Relaxed structures: amorphous Sb21Ge16Se40S23

A learned potential made each cell by melting and quenching, and DFT then relaxed it at 0 K.

A cell of the glass, with its volume free (Ge16S22Sb20Se39), relaxed in r2SCAN+rVV10:
97
Lattice="14.2683 0 0 0 14.2683 0 0 0 14.2683" pbc="T T T"
Se 10.711 2.603 0.023
Se 13.703 10.361 0.026
Sb 2.898 9.689 0.131
Ge 2.046 5.654 0.173
Sb 2.306 13.693 0.274
S 3.958 11.883 0.369
Se 5.929 5.13 0.533
Se 0.024 6.877 0.495
Se 5.36 8.858 0.472
S 8.12 12.631 0.565
Se 11.705 13.282 0.809
Sb 12.488 3.779 1.537
Se 4.133 0.631 1.572
Ge 13.578 12.11 1.629
Sb 9.013 1.562 1.65
Se 10.462 9.339 1.72
Se 10.997 5.895 1.893
Sb 3.323 3.078 2.095
S 2.989 6.189 2.144
Sb 7.738 10.624 2.132
S 1.028 13.281 2.334
Ge 1.154 7.488 2.534
Se 2.033 9.674 2.62
Se 7.995 3.573 3.092
Se 7.217 7.493 3.373
Se 1.235 2.551 3.524
Ge 10.079 4.526 3.59
S 13.116 11.151 3.58
S 11.621 2.921 3.737
Ge 10.977 10.61 3.704
Se 5.554 10.985 3.886
Se 9.08 12.01 3.896
Se 13.857 6.925 4.207
Sb 5.384 14.248 4.587
S 4.834 2.389 4.692
Ge 6.03 8.937 4.896
Ge 7.932 6.687 5.513
S 4.038 8.058 5.475
S 2.75 5.03 5.572
Se 10.122 5.795 5.629
Sb 2.614 2.544 5.757
Se 11.174 9.484 5.803
S 3.501 13.547 6.016
Se 6.447 4.943 6.125
Se 12.79 13.135 6.086
Se 0.895 10.087 6.199
Sb 9.632 1.13 6.376
Sb 0.683 7.506 6.534
Ge 4.431 6.104 6.588
Ge 12.977 10.822 6.636
S 6.802 0.007 6.662
Se 7.532 8.649 6.772
S 11.901 1.835 7.06
S 12.847 7.436 7.748
S 8.54 2.838 7.785
Sb 4.803 14.012 8.088
Se 4.558 2.543 8.238
Se 5.894 11.168 8.325
Se 9.664 13.456 8.254
Sb 12.287 13.988 8.476
Se 0.97 0.916 8.733
Sb 10.64 3.845 8.695
Sb 3.511 9.783 8.749
S 2.258 11.986 8.763
Se 4.155 6.447 8.931
Se 12.564 11.016 9.016
Ge 2.749 2.324 9.704
Sb 6.545 5.401 9.737
Ge 13.638 7.074 9.946
Ge 0.562 11.097 9.864
S 9.467 5.717 9.956
Sb 8.629 0.834 10.208
Se 1.709 4.342 10.296
Se 1.147 8.894 10.418
Sb 13.572 3.316 10.478
S 10.537 2.279 10.627
Ge 6.098 11.095 10.69
Ge 0.987 0.151 11.015
S 11.901 8.248 11.008
S 6.085 3.489 11.254
Se 4.191 9.87 11.261
Se 3.247 0.765 11.449
Se 8.159 10.325 11.615
S 6.136 13.161 11.614
Se 6.898 7.148 11.669
S 0.307 12.398 11.677
Sb 10.712 6.402 12.008
S 9.742 13.756 11.976
Se 13.688 1.415 12.238
Se 12.751 4.799 12.457
Se 3.087 6.681 12.545
Ge 8.028 12.475 12.61
Sb 7.628 4.087 13.11
Ge 5.278 6.897 13.402
Sb 11.197 10.997 13.997
Se 7.183 1.71 14.077
Se 1.923 3.339 14.133

A cell of the glass, with its volume free (Ge16S24Sb22Se41), relaxed in r2SCAN+rVV10:
103
Lattice="14.3969 0 0 0 14.3969 0 0 0 14.3969" pbc="T T T"
Ge 7.177 4.568 0.468
Se 13.008 13.514 0.492
Se 9.822 11.796 0.716
S 4.219 12.049 0.714
Sb 1.88 13.109 0.653
Sb 5.368 7.947 0.772
Sb 10.199 2.157 0.948
Ge 5.645 13.691 1.087
Se 0.657 5.84 1.178
Sb 2.1 3.748 1.643
Se 5.5 5.553 1.828
Se 11.497 7.834 1.801
Se 4.492 1.21 1.903
Se 7.868 2.846 1.927
Ge 10.348 5.742 1.978
S 11.603 3.906 2.058
Se 7.239 9.247 2.068
S 3.581 8.723 2.246
Se 0.232 2.138 2.573
S 7.069 12.966 2.64
Se 10.151 0.388 2.873
S 12.086 11.088 3.008
S 1.334 12.722 3.03
Se 0.594 9.023 3.22
Sb 12.533 13.584 3.294
Ge 0.708 6.648 3.394
Sb 9.979 8.578 3.819
Sb 5.467 11.391 3.776
Sb 1.922 0.602 3.937
Se 9.243 6.047 4.031
Sb 5.861 0.84 4.199
Ge 3.96 7.936 4.33
S 13.355 5.717 4.397
Se 2.693 5.942 4.509
Ge 13.217 9.866 4.547
Se 6.158 7.421 4.972
Sb 8.955 2.782 5.217
Se 4.375 13.375 5.201
Se 4.344 2.656 5.357
S 11.744 8.641 5.63
Se 7.305 11.047 5.592
Se 0.068 0.541 5.747
Se 10.907 12.876 5.663
Se 3.592 9.733 5.879
Se 11.352 2.363 6.135
Se 0.008 10.999 6.24
S 8.138 0.747 6.379
Ge 13.942 5.682 6.548
Ge 5.953 9.309 6.48
S 7.687 4.365 6.756
S 0.823 3.856 6.851
Ge 5.674 3.498 7.112
S 11.894 5.418 7.432
Sb 10.333 0.433 7.548
Sb 12.258 11.668 7.547
Se 4.469 5.491 7.644
Se 0.98 7.252 7.589
Sb 1.144 13.68 7.733
Ge 2.113 5.203 8.09
Sb 5.862 14.203 8.512
Se 2.104 1.5 8.655
Se 6.4 9.086 8.697
S 13.27 13.644 8.716
Se 5.821 2.328 9.232
S 9.425 6.575 9.208
Ge 11.694 6.582 9.322
S 12.777 8.565 9.305
S 8.028 13.576 9.511
Se 9.913 2.665 9.583
Se 3.582 7.802 9.557
Sb 3.7 10.434 9.738
Sb 12.552 3.086 10.02
S 9.524 10.106 9.985
S 1.256 10.931 10.31
Se 1.689 4.643 10.373
S 4.597 13.46 10.532
Ge 9.061 8.062 10.791
Ge 11.555 9.664 10.849
Sb 3.19 1.055 10.969
Sb 8.381 1.095 11.048
S 12.308 5.309 11.04
Sb 5.671 5.66 11.234
Ge 2.332 6.778 11.283
Se 12.604 11.58 11.707
Se 1.139 14.099 11.833
Se 6.98 7.871 11.936
Ge 1.704 10.078 12.308
Se 4.041 10.248 12.317
S 10.023 14.062 12.257
Se 10.897 8.001 12.4
Se 12.446 2.257 12.453
Se 0.651 7.933 12.498
Se 7.234 11.095 12.69
Se 6.549 3.701 12.752
S 3.881 6.197 12.829
Ge 8.509 12.913 13.408
Se 2.096 3.267 13.456
Sb 0.249 1.444 13.579
S 7.04 0.135 13.935
Sb 8.664 9.531 14.273
Sb 12.518 11.066 14.293
Se 9.065 5.893 14.365
S 1.015 10.817 14.366

A cell of the glass, with its volume free (Ge16S22Sb20Se39), relaxed in r2SCAN+rVV10:
97
Lattice="14.2014 0 0 0 14.2014 0 0 0 14.2014" pbc="T T T"
S 13.033 1.747 0.032
Se 3.227 1.584 0.055
Ge 11.147 6.365 0.192
Ge 10.912 11.638 0.197
Se 12.897 10.299 0.526
Ge 8.767 8.836 0.804
Sb 5.952 2.77 1.003
Ge 2.737 13.612 0.965
Se 4.286 11.846 1.28
Ge 11.935 8.35 1.447
Se 0.712 4.414 1.457
Se 6.495 8.9 1.488
Se 4.469 4.806 1.635
S 11.259 4.733 1.756
Se 10.274 12.938 2.031
Se 7.732 4.45 2.576
S 10.086 8.918 2.581
Ge 13.164 5.319 2.794
Sb 12.764 13.157 2.902
S 5.233 1.527 3.05
Se 13.586 7.647 2.952
Sb 2.825 2.196 3.215
Se 1.989 13.932 3.194
Se 6.663 12.228 3.525
Ge 6.334 9.886 3.673
Se 4.034 9.227 4.032
S 12.428 1.05 4.163
Sb 9.63 3.639 4.28
Sb 5.991 4.196 4.557
Se 2.586 5.786 4.666
S 13.333 4.451 4.849
Se 9.986 6.153 4.85
S 6.377 6.589 5.163
Se 12.523 11.891 5.161
Se 7.954 9.287 5.283
Sb 8.522 11.856 5.33
Ge 4.303 7.294 5.442
Se 2.421 1.975 5.797
Se 7.824 3.064 6.013
Ge 11.946 5.797 6.093
Ge 12.231 14.081 6.062
Sb 5.389 14.164 6.4
Ge 2.627 4.223 6.495
Se 12.573 8.005 6.554
Se 1.252 10.392 6.957
Se 10.199 0.283 7.226
Sb 3.851 10.674 7.215
Sb 1.014 7.847 7.29
Se 6.86 12.177 7.322
S 4.546 4.326 7.63
S 3.85 7.752 7.55
Se 3.263 13.226 7.562
S 13.652 0.331 7.719
Se 11.609 4.349 7.964
Se 8.29 6.468 7.979
S 6.262 1.364 8.228
Se 1.048 4.585 8.226
Sb 10.11 9.03 8.407
Se 12.142 10.78 8.654
Sb 6.449 8.857 8.924
Ge 10.115 5.714 9.245
Sb 11.784 13.99 9.281
Sb 3.205 4.395 9.74
S 4.587 10.397 9.666
Se 8.393 10.258 9.934
Sb 6.395 13.784 9.859
Se 3.158 1.798 9.978
Se 0.509 7.85 10.008
Sb 6.824 5.16 10.059
S 11.054 7.555 10.142
Se 0.967 11.934 10.194
S 12.095 1.877 10.709
S 8.801 13.578 10.692
Sb 13.405 10.094 10.761
Se 9.148 4.435 10.97
S 6.208 7.419 10.978
Sb 3.059 8.149 10.993
S 6.26 1.452 11.55
Sb 1.649 1.35 12.005
S 0.999 3.696 12.03
S 3.953 13.096 11.966
Ge 2.173 11.772 12.209
Ge 8.002 0.467 12.455
Se 5.767 4.258 12.49
Se 11.78 12.862 12.515
Se 12.375 5.453 12.583
Ge 11.536 1.052 12.688
S 2.541 9.691 12.875
Se 2.613 6.477 12.998
Sb 5.628 11.739 13.269
S 9.312 10.393 13.459
Se 9.524 1.846 13.647
Ge 13.708 3.823 13.693
Sb 5.078 6.36 13.75
Se 8.904 6.77 13.781
Se 0.883 12.755 13.975
S 7.153 13.462 14.162

A cell of the glass, with its volume free (Ge16S24Sb22Se41), relaxed in r2SCAN+rVV10:
103
Lattice="14.4639 0 0 0 14.4639 0 0 0 14.4639" pbc="T T T"
Ge 4.627 4.516 0.19
Se 13.926 13.929 0.218
S 6.635 5.51 0.259
Se 11.305 2.705 0.414
S 0.62 3.207 0.486
Sb 0.327 10.945 0.467
S 11.864 9.239 0.602
S 8.799 14.303 0.638
Sb 2.52 0.118 0.657
Se 5.253 0.362 0.869
Se 2.78 11.933 1.002
Sb 6.924 12.916 1.528
S 6.581 9.007 1.692
Se 1.084 8.724 1.802
Sb 13.367 2.133 1.914
Sb 1.719 4.909 1.876
Ge 6.886 6.809 2.044
Se 3.982 3.601 2.291
Se 9.217 6.791 2.5
Sb 8.814 9.361 2.718
Se 13.697 11.709 2.704
Sb 9.569 0.824 2.797
Se 8.123 2.995 2.866
Se 12.519 4.382 3.105
Ge 14.126 9.507 3.517
Sb 2.547 12.103 3.762
Se 2.227 0.162 3.868
Sb 4.996 0.442 3.926
Se 12.218 8.146 3.88
S 4.991 12.418 3.899
Se 7.768 13.71 3.92
Se 5.652 6.161 3.97
Se 11.127 12.26 4.833
Sb 9.47 4.036 4.881
S 7.843 9.483 4.982
Ge 13.574 4.23 5.236
Ge 6.173 8.055 5.335
S 14.283 2.112 5.509
Se 0.729 5.893 5.514
S 4.172 9.079 5.47
Se 0.575 9.571 5.701
Se 9.941 1.659 5.764
Sb 13.29 7.713 6.251
Ge 12.016 13.747 6.494
Se 5.2 0.912 6.588
Ge 12.251 1.792 6.589
Se 7.525 3.986 6.71
S 9.861 7.083 6.811
S 12.059 4.203 6.868
Sb 9.782 11.375 6.888
S 6.232 11.744 7.07
Se 2.758 12.085 7.072
Se 14.063 12.762 7.185
Ge 4.44 10.403 7.256
S 6.327 7.471 7.503
Se 3.369 3.772 7.6
Ge 8.071 6.056 7.629
Ge 4.744 13.365 7.575
Se 11.811 9.968 7.762
Se 10.405 13.461 8.276
Sb 0.976 3.144 8.479
Sb 3.267 6.281 8.459
S 1.736 0.836 8.884
S 12.673 1.556 8.85
Ge 14.18 14.335 8.935
Sb 10.28 8.245 8.997
Se 4.295 9.327 9.376
Sb 9.507 3.466 9.485
Se 0.497 9.105 9.468
Se 12.29 6.725 9.595
S 8.502 5.728 9.8
Se 4.732 13.641 9.908
Sb 7.326 13.565 9.997
Se 7.773 10.944 10.109
S 1.436 6.006 10.156
S 7.539 2.27 10.337
Se 4.993 5.77 10.346
Sb 4.413 3.298 10.491
Sb 2.364 10.678 10.526
Se 13.785 12.991 10.852
Se 1.748 3.965 10.958
Ge 13.278 8.355 10.992
Se 11.821 10.213 11.399
Se 10.685 4.048 11.783
Se 10.426 0.245 11.852
S 13.829 2.071 12.008
S 6.403 8.306 12.338
Ge 7.14 10.4 12.279
S 6.953 13.982 12.379
Ge 0.141 0.017 12.515
Se 2.493 0.002 12.458
S 2.441 9.191 12.476
Ge 11.683 2.06 12.59
Sb 8.281 1.555 12.692
S 14.028 7.28 12.795
Se 9.983 7.161 12.92
Se 4.983 2.826 13.064
S 5.341 11.433 13.127
Ge 10.562 9.415 13.245
Sb 4.548 9.186 13.774
Se 8.919 10.994 13.792
Se 2.818 5.972 14.204
Sb 12.153 6.863 14.352

A cell of the glass, with its volume free (Ge16S22Sb20Se39), relaxed in r2SCAN+rVV10:
97
Lattice="14.3128 0 0 0 14.3128 0 0 0 14.3128" pbc="T T T"
Se 7.908 5.756 0.537
Se 4.495 7.969 0.569
Se 10.375 8.617 0.787
S 8.187 1.84 0.928
Se 0.277 8.326 0.96
Se 4.803 3.851 1.374
Sb 10.331 11.164 1.415
Sb 3.234 1.644 1.668
Sb 8.001 8.135 1.674
Se 12.836 11.732 1.727
Se 10.964 4.155 2.017
Ge 3.675 11.452 2.114
S 5.918 11.621 2.084
Sb 2.432 7.764 2.192
Ge 6.488 2.473 2.261
Ge 9.482 2.465 2.656
Se 2.182 13.195 2.765
Se 5.201 0.632 2.988
Se 10.733 0.535 3.332
Sb 13.91 1.831 3.318
S 1.95 2.618 3.552
Se 5.441 6.763 3.603
S 8.99 7.139 3.681
Se 3.022 9.805 3.655
S 7.797 3.252 3.932
S 10.005 10.99 3.857
Sb 11.97 5.366 4.159
Sb 11.56 9.206 4.561
Sb 3.508 5.57 4.789
Se 7.484 13.544 5.098
Se 13.174 3.346 5.245
Se 14.089 14.273 5.153
Se 13.591 10.689 5.319
Sb 2.319 14.14 5.343
Ge 9.68 0.036 5.408
S 4.802 3.529 5.365
Sb 7.272 7.068 5.426
Se 6.971 9.666 5.611
Se 10.369 5.272 6.219
Se 13.83 6.765 6.405
Sb 6.975 1.338 6.561
S 9.387 1.936 6.567
S 10.883 12.984 6.629
Sb 0.685 9.081 6.716
Se 10.521 9.18 6.945
S 1.86 12.399 7.089
Se 2.104 2.741 7.232
Se 3.787 6.301 7.329
Ge 4.169 3.964 7.46
Sb 11.589 7.019 7.79
Sb 12.051 0.406 7.934
Ge 6.448 9.478 7.899
Se 4.086 9.726 8.148
Sb 4.102 12.293 8.163
Se 7.09 7.399 8.838
Se 7.032 14.246 8.78
Se 6.081 3.761 8.886
Se 13.101 3.866 9.124
Se 14.029 9.414 9.181
Ge 1 2.994 9.314
S 7.594 10.809 9.331
Se 12.788 12.577 9.341
S 0.709 0.827 9.826
S 10.393 0.82 9.762
Ge 6.207 1.689 10.08
Sb 0.684 7.153 10.071
Se 2.454 4.533 10.378
Ge 8.134 8.891 10.373
S 4.002 1.423 10.502
Sb 9.386 3.536 10.596
S 3.623 12.021 10.613
S 10.253 8.438 10.729
Ge 11.556 10.389 10.984
Ge 11.316 13.513 10.961
S 8.36 5.746 11.089
Ge 12.897 4.325 11.474
Se 2.36 8.502 11.589
Ge 3.75 13.912 11.774
Se 7.614 2.149 11.939
Se 13.159 6.609 11.912
Se 9.843 11.998 11.949
Ge 0.089 0.793 11.971
S 4.922 5.589 12.078
S 11.035 3.532 12.432
Se 6.845 8.708 12.438
S 12.536 14.191 12.741
Sb 2.947 3.611 12.781
Ge 7.05 6.35 12.758
Se 0.125 2.99 12.932
S 12.517 9.448 12.954
Ge 3.393 6.979 13.069
Se 1.767 13.971 13.149
Se 5.47 14.205 13.381
S 1.929 5.52 13.934
Sb 5.853 11.652 13.942
Sb 14.224 10.668 14.108
Se 3.294 11.172 14.093

A cell of the glass, with its volume free (Ge16S24Sb22Se41), relaxed in r2SCAN+rVV10:
103
Lattice="14.5455 0 0 0 14.5455 0 0 0 14.5455" pbc="T T T"
S 9.275 1.507 0.078
Se 2.463 11.639 0.253
S 0.296 4.209 1.195
Se 5.253 14.255 1.182
Ge 4.68 1.977 1.275
Sb 3.313 6.068 1.292
S 12.378 7.179 1.282
Se 5.511 7.474 1.352
Sb 0.36 12.744 1.395
Se 1.585 7.989 1.605
Se 6.508 3.407 1.804
Sb 10.629 12.741 1.805
Ge 13.202 5.35 2.184
S 11.101 10.41 2.341
Ge 7.485 11.268 2.292
Sb 14.23 2.145 2.53
Se 11.725 3.38 2.504
Se 5.174 11.111 2.844
Se 2.97 1.986 2.941
S 8.097 9.239 3.034
Se 0.362 10.748 3.005
Ge 5.885 8.848 3.225
S 8.532 12.979 3.214
Sb 3.664 13.993 3.33
S 2.966 5.477 3.674
Ge 1.387 7.058 3.743
Se 12.246 13.557 3.733
S 7.868 5.808 3.793
Sb 12.623 10.998 4.229
Sb 6.302 3.968 4.325
Se 13.712 6.364 4.257
S 14.041 2.974 4.827
S 5.358 0.189 4.966
S 1.273 14.398 5.247
Se 8.257 2.448 5.268
Se 5.373 8.134 5.427
Se 1.73 8.7 5.439
Ge 7.431 6.968 5.634
Ge 0.952 1.887 6.121
Se 10.844 5.111 6.177
Se 9.108 8.543 6.188
S 2.916 2.894 6.377
Se 3.506 11.758 6.537
Sb 9.111 13.345 6.569
Se 7.114 11.71 6.663
Ge 5.332 13.253 6.651
Ge 8.817 4.08 6.869
Se 10.65 11.273 6.924
Se 14.432 11.534 7.015
S 12.64 8.32 7.128
S 7.136 5.5 7.314
Ge 1.816 7.242 7.317
Ge 10.696 7.201 7.305
Se 0.254 5.508 7.473
Sb 1.681 13.374 7.504
Se 3.842 6.127 7.65
Se 14.508 1.774 8.211
Sb 2.217 4.061 8.446
Se 5.488 0.2 8.526
Sb 12.445 12.37 8.467
Sb 11.115 1.981 8.856
S 8.916 3.153 8.889
S 1.229 8.794 8.916
S 9.262 13.978 9.006
Se 12.484 4.116 9.384
S 10.395 7.376 9.543
Sb 13.046 8.14 9.563
Ge 7.189 13.669 9.842
S 4.459 9.216 9.879
Se 12.567 10.574 10.361
Se 2.513 1.36 10.508
S 5.585 3.61 10.507
Se 7.309 11.397 10.531
Sb 5.391 6.094 10.673
Ge 2.617 8.238 10.653
Sb 10.583 5.094 10.844
Se 3.254 12.345 10.909
Se 13.749 14.103 11.074
S 2.915 6.095 11.183
Se 10.948 2.059 11.488
Se 7.31 8.66 11.748
Se 7.179 0.524 11.831
Sb 5.299 10.444 11.89
Sb 0.408 1.695 12.011
Sb 3.745 0.054 12.373
Se 12.637 5.708 12.375
Sb 1.288 11.565 12.472
Se 10.41 12.971 12.506
Ge 9.433 0.567 12.581
Se 1.826 8.997 12.695
Sb 6.392 3.512 12.814
S 6.124 5.924 13.032
Ge 12.615 13.676 13.139
Se 10.651 8.814 13.165
Se 3.978 2.821 13.712
Se 1.592 0.283 13.837
Ge 11.218 6.695 13.987
Sb 8.227 8.735 14.156
S 13.242 11.831 14.292
Sb 11.17 3.106 14.36
S 12.911 0.84 14.482
Se 9.44 5.214 14.458
Se 7.919 11.334 14.495
